Relaxed structures from a DFT study of the hcp Ru(0001) / 3 atomic planes of N-terminated rock-salt TiN(111) / CsCl-type RuAl(110) junction

They can include metastable forms and reference structures, such as a clean host or a free molecule. Learned potentials proposed many of the starting structures, and made any amorphous part.

One of the parted halves (60 Ru atoms), relaxed in r2SCAN with the first 24 atoms held:
60
Lattice="5.2905 0 0 0 14.3912 0 0 0 36" pbc="T T F"
Ru 0 1.591 6.5
Ru 2.645 1.591 6.5
Ru 1.323 3.989 6.5
Ru 3.968 3.989 6.5
Ru 0 6.388 6.5
Ru 2.645 6.388 6.5
Ru 1.323 8.786 6.5
Ru 3.968 8.786 6.5
Ru 0 11.185 6.5
Ru 2.645 11.185 6.5
Ru 1.323 13.584 6.5
Ru 3.968 13.584 6.5
Ru 0 0.008 8.63
Ru 2.645 0.008 8.63
Ru 1.323 2.407 8.63
Ru 3.968 2.407 8.63
Ru 0 4.805 8.63
Ru 2.645 4.805 8.63
Ru 1.323 7.204 8.63
Ru 3.968 7.204 8.63
Ru 0 9.602 8.63
Ru 2.645 9.602 8.63
Ru 1.323 12.001 8.63
Ru 3.968 12.001 8.63
Ru 2.642 1.589 10.76
Ru 5.287 1.589 10.76
Ru 1.319 3.988 10.76
Ru 3.964 3.988 10.761
Ru 2.641 6.387 10.76
Ru 5.287 6.386 10.76
Ru 1.32 8.785 10.76
Ru 3.965 8.785 10.76
Ru 2.642 11.183 10.76
Ru 5.287 11.184 10.76
Ru 1.319 13.582 10.76
Ru 3.965 13.582 10.76
Ru 0 0.005 12.908
Ru 2.645 0.004 12.908
Ru 1.322 2.403 12.907
Ru 3.967 2.402 12.908
Ru -0.001 4.802 12.908
Ru 2.645 4.802 12.907
Ru 1.322 7.199 12.907
Ru 3.967 7.2 12.907
Ru 0 9.599 12.908
Ru 2.646 9.599 12.908
Ru 1.323 11.996 12.907
Ru 3.968 11.997 12.907
Ru 2.643 1.572 14.956
Ru 5.289 1.574 14.957
Ru 1.321 3.972 14.957
Ru 3.965 3.971 14.956
Ru 2.643 6.37 14.957
Ru 5.289 6.37 14.957
Ru 1.322 8.768 14.957
Ru 3.966 8.768 14.957
Ru 2.645 11.167 14.957
Ru 5.29 11.167 14.957
Ru 1.322 13.564 14.956
Ru 3.966 13.566 14.957

One of the parted halves (30 Al, 20 N, 30 Ru and 10 Ti atoms), relaxed in r2SCAN with the first 24 atoms held:
90
Lattice="5.2905 0 0 0 14.3912 0 0 0 36" pbc="T T F"
Ru 1.58 0.753 26.883
Al 4.226 0.753 26.883
Al 0.699 3.151 26.883
Ru 3.344 3.151 26.883
Al 2.462 5.55 26.883
Ru 5.107 5.55 26.883
Ru 1.58 7.948 26.883
Al 4.226 7.948 26.883
Al 0.699 10.347 26.883
Ru 3.344 10.347 26.883
Al 2.462 12.745 26.883
Ru 5.107 12.745 26.883
Al 2.462 1.952 28.988
Ru 5.107 1.952 28.988
Ru 1.58 4.35 28.988
Al 4.226 4.35 28.988
Al 0.699 6.749 28.988
Ru 3.344 6.749 28.988
Al 2.462 9.148 28.988
Ru 5.107 9.148 28.988
Ru 1.58 11.546 28.988
Al 4.226 11.546 28.988
Al 0.699 13.945 28.988
Ru 3.344 13.945 28.988
N 1.735 10.384 16.662
N 1.704 7.479 16.797
N 4.386 8.922 16.754
N 4.314 11.839 16.839
N 1.659 13.306 16.805
N 4.251 0.288 16.893
N 1.66 1.779 16.942
N 4.235 3.175 16.935
N 1.67 4.555 16.851
N 4.356 6.078 17.131
Ti 2.647 8.943 17.429
Ti 0.072 10.403 17.476
Ti 2.56 11.854 17.516
Ti 5.244 4.546 17.639
Ti 2.548 5.999 17.602
Ti 5.262 13.248 17.636
Ti 2.525 0.332 17.72
Ti 5.178 1.655 17.681
Ti 2.572 3.178 17.744
Ti 0.03 7.6 17.651
N 0.717 9.03 18.961
N 0.752 11.791 18.978
N 0.756 0.409 19.056
N 0.423 3.344 19.243
N 3.379 7.909 19.199
N 3.264 12.948 19.187
N 3.514 1.516 19.291
N 3.297 4.729 19.292
N 1.256 6.067 19.266
N 3.353 10.369 19.381
Al 2.022 9.193 20.249
Al 4.679 11.537 20.193
Ru 3.078 6.483 20.389
Ru 4.555 8.854 20.447
Ru 5.2 1.876 20.523
Ru 1.588 4.3 20.502
Ru 2.163 11.785 20.524
Al 0.907 13.939 20.64
Ru 3.517 14.11 20.604
Al 2.48 1.974 20.739
Al 4.346 4.183 20.673
Al 0.477 6.696 20.761
Ru 1.553 7.993 22.528
Ru 3.334 10.329 22.475
Ru 5.114 12.732 22.506
Al 0.68 10.36 22.626
Ru 1.611 0.769 22.706
Ru 3.349 3.166 22.693
Ru 5.056 5.502 22.691
Al 4.285 0.799 22.839
Al 0.712 3.135 22.761
Al 2.398 5.548 22.771
Al 4.19 7.895 22.762
Al 2.476 12.796 22.792
Al 2.472 9.17 24.732
Al 4.214 11.526 24.72
Al 2.48 1.955 24.812
Ru 5.129 1.958 24.84
Al 4.203 4.349 24.821
Ru 1.56 4.359 24.819
Al 0.688 6.772 24.765
Ru 3.316 6.759 24.799
Ru 5.11 9.158 24.759
Ru 1.568 11.529 24.763
Al 0.699 13.919 24.772
Ru 3.361 13.934 24.824

One of the parted halves (20 N, 60 Ru and 10 Ti atoms), relaxed in r2SCAN with the first 24 atoms held:
90
Lattice="5.2905 0 0 0 14.3912 0 0 0 36" pbc="T T F"
Ru 0 1.591 6.5
Ru 2.645 1.591 6.5
Ru 1.323 3.989 6.5
Ru 3.968 3.989 6.5
Ru 0 6.388 6.5
Ru 2.645 6.388 6.5
Ru 1.323 8.786 6.5
Ru 3.968 8.786 6.5
Ru 0 11.185 6.5
Ru 2.645 11.185 6.5
Ru 1.323 13.584 6.5
Ru 3.968 13.584 6.5
Ru 0 0.008 8.63
Ru 2.645 0.008 8.63
Ru 1.323 2.407 8.63
Ru 3.968 2.407 8.63
Ru 0 4.805 8.63
Ru 2.645 4.805 8.63
Ru 1.323 7.204 8.63
Ru 3.968 7.204 8.63
Ru 0 9.602 8.63
Ru 2.645 9.602 8.63
Ru 1.323 12.001 8.63
Ru 3.968 12.001 8.63
Ru 2.644 1.597 10.742
Ru 5.28 1.599 10.744
Ru 3.966 4.012 10.735
Ru 3.967 8.76 10.733
Ru 2.641 11.173 10.748
Ru 1.319 13.578 10.692
Ru 3.965 13.582 10.739
Ru 1.32 3.998 10.76
Ru 2.651 6.392 10.806
Ru 5.284 6.392 10.8
Ru 1.321 8.776 10.773
Ru 5.286 11.173 10.75
Ru 1.315 2.402 12.794
Ru 3.96 12.011 12.793
Ru 2.643 0.007 12.852
Ru 5.282 0.012 12.856
Ru 3.961 2.416 12.885
Ru 2.636 4.818 12.945
Ru 1.322 7.195 12.909
Ru 2.65 9.597 12.902
Ru 5.282 9.593 12.893
Ru 1.318 11.996 12.861
Ru 0.011 4.821 12.952
Ru 3.97 7.174 12.982
Ru 1.312 13.58 14.922
Ru 2.67 1.524 14.978
Ru 5.229 1.546 14.984
Ru 3.963 3.939 15.048
Ru 3.961 8.813 15.038
Ru 0.02 11.196 14.975
Ru 2.589 11.211 14.987
Ru 3.964 13.663 14.987
Ru 1.322 3.938 15.063
Ru 1.325 8.986 15.058
Ru 0.044 6.368 15.414
Ru 2.666 6.388 15.367
N 3.958 12.061 16.232
N 1.313 2.289 16.256
N 3.943 0.731 16.421
N 1.385 7.6 16.425
N 1.295 10.558 16.449
N 1.391 5.192 16.533
N 1.249 13.592 16.727
N 3.889 3.753 16.821
N 3.895 9.034 16.813
N 4.015 6.41 16.898
Ti 4.748 10.662 17.946
Ti 2.11 0.612 17.971
Ti 4.699 2.118 17.97
Ti 2.088 3.551 18.049
Ti 2.069 12.154 17.975
Ti 4.805 13.612 17.959
Ti 2.098 9.265 18.065
Ti 1.982 6.396 18.317
Ti 4.594 4.988 18.362
Ti 4.588 7.814 18.359
N 0.377 0.673 18.733
N 3.036 10.716 18.736
N 0.36 12.132 18.737
N 3.037 13.583 18.711
N 3.005 2.09 18.755
N 0.374 3.486 18.797
N 0.373 9.311 18.823
N 2.872 4.934 19.078
N 0.308 6.401 19.109
N 2.875 7.86 19.074

One of the parted halves (30 Al and 30 Ru atoms), relaxed in r2SCAN with the first 24 atoms held:
60
Lattice="5.2905 0 0 0 14.3912 0 0 0 36" pbc="T T F"
Ru 1.58 0.753 26.883
Al 4.226 0.753 26.883
Al 0.699 3.151 26.883
Ru 3.344 3.151 26.883
Al 2.462 5.55 26.883
Ru 5.107 5.55 26.883
Ru 1.58 7.948 26.883
Al 4.226 7.948 26.883
Al 0.699 10.347 26.883
Ru 3.344 10.347 26.883
Al 2.462 12.745 26.883
Ru 5.107 12.745 26.883
Al 2.462 1.952 28.988
Ru 5.107 1.952 28.988
Ru 1.58 4.35 28.988
Al 4.226 4.35 28.988
Al 0.699 6.749 28.988
Ru 3.344 6.749 28.988
Al 2.462 9.148 28.988
Ru 5.107 9.148 28.988
Ru 1.58 11.546 28.988
Al 4.226 11.546 28.988
Al 0.699 13.945 28.988
Ru 3.344 13.945 28.988
Al 2.462 1.953 20.622
Ru 5.106 1.955 20.603
Ru 1.576 4.351 20.603
Al 4.221 4.352 20.622
Al 0.697 6.75 20.621
Ru 3.342 6.751 20.602
Al 2.46 9.149 20.622
Ru 5.106 9.148 20.604
Ru 1.579 11.548 20.604
Al 4.224 11.547 20.622
Al 0.695 13.947 20.622
Ru 3.341 13.945 20.603
Ru 1.579 0.753 22.705
Al 4.224 0.753 22.688
Al 0.697 3.152 22.688
Ru 3.342 3.152 22.705
Al 2.461 5.551 22.688
Ru 5.106 5.551 22.704
Ru 1.578 7.949 22.705
Al 4.223 7.949 22.689
Al 0.697 10.348 22.689
Ru 3.342 10.347 22.704
Al 2.461 12.746 22.689
Ru 5.106 12.746 22.705
Al 2.462 1.952 24.795
Ru 5.107 1.952 24.788
Ru 1.58 4.351 24.788
Al 4.226 4.351 24.795
Al 0.698 6.749 24.795
Ru 3.343 6.749 24.788
Al 2.462 9.147 24.794
Ru 5.107 9.147 24.789
Ru 1.58 11.546 24.789
Al 4.225 11.546 24.795
Al 0.699 13.944 24.795
Ru 3.344 13.945 24.789

One of the parted halves (30 Al and 30 Ru atoms, net moment 6.3 μB), relaxed in r2SCAN with the first 24 atoms held:
60
Lattice="5.2905 0 0 0 14.3912 0 0 0 36" pbc="T T F"
Ru 1.58 0.753 26.883
Al 4.226 0.753 26.883
Al 0.699 3.151 26.883
Ru 3.344 3.151 26.883
Al 2.462 5.55 26.883
Ru 5.107 5.55 26.883
Ru 1.58 7.948 26.883
Al 4.226 7.948 26.883
Al 0.699 10.347 26.883
Ru 3.344 10.347 26.883
Al 2.462 12.745 26.883
Ru 5.107 12.745 26.883
Al 2.462 1.952 28.988
Ru 5.107 1.952 28.988
Ru 1.58 4.35 28.988
Al 4.226 4.35 28.988
Al 0.699 6.749 28.988
Ru 3.344 6.749 28.988
Al 2.462 9.148 28.988
Ru 5.107 9.148 28.988
Ru 1.58 11.546 28.988
Al 4.226 11.546 28.988
Al 0.699 13.945 28.988
Ru 3.344 13.945 28.988
Al 2.46 1.953 20.615
Ru 5.105 1.956 20.601
Ru 1.575 4.351 20.601
Al 4.219 4.354 20.616
Al 0.698 6.75 20.616
Ru 3.343 6.754 20.601
Ru 5.105 9.15 20.601
Al 2.459 9.151 20.615
Ru 1.575 11.549 20.6
Al 4.221 11.548 20.615
Al 0.693 13.948 20.614
Ru 3.339 13.945 20.6
Ru 1.578 0.754 22.697
Al 4.222 0.754 22.693
Al 0.696 3.152 22.694
Ru 3.341 3.153 22.698
Al 2.46 5.552 22.693
Ru 5.106 5.551 22.697
Ru 1.579 7.951 22.697
Al 4.224 7.95 22.695
Al 0.697 10.349 22.694
Ru 3.342 10.349 22.697
Al 2.46 12.747 22.694
Ru 5.105 12.747 22.696
Al 2.461 1.953 24.791
Ru 5.106 1.952 24.789
Ru 1.58 4.352 24.789
Al 4.225 4.351 24.791
Al 0.698 6.75 24.791
Ru 3.343 6.75 24.789
Al 2.462 9.149 24.791
Ru 5.106 9.149 24.789
Ru 1.579 11.547 24.79
Al 4.225 11.547 24.791
Al 0.697 13.945 24.791
Ru 3.343 13.945 24.789
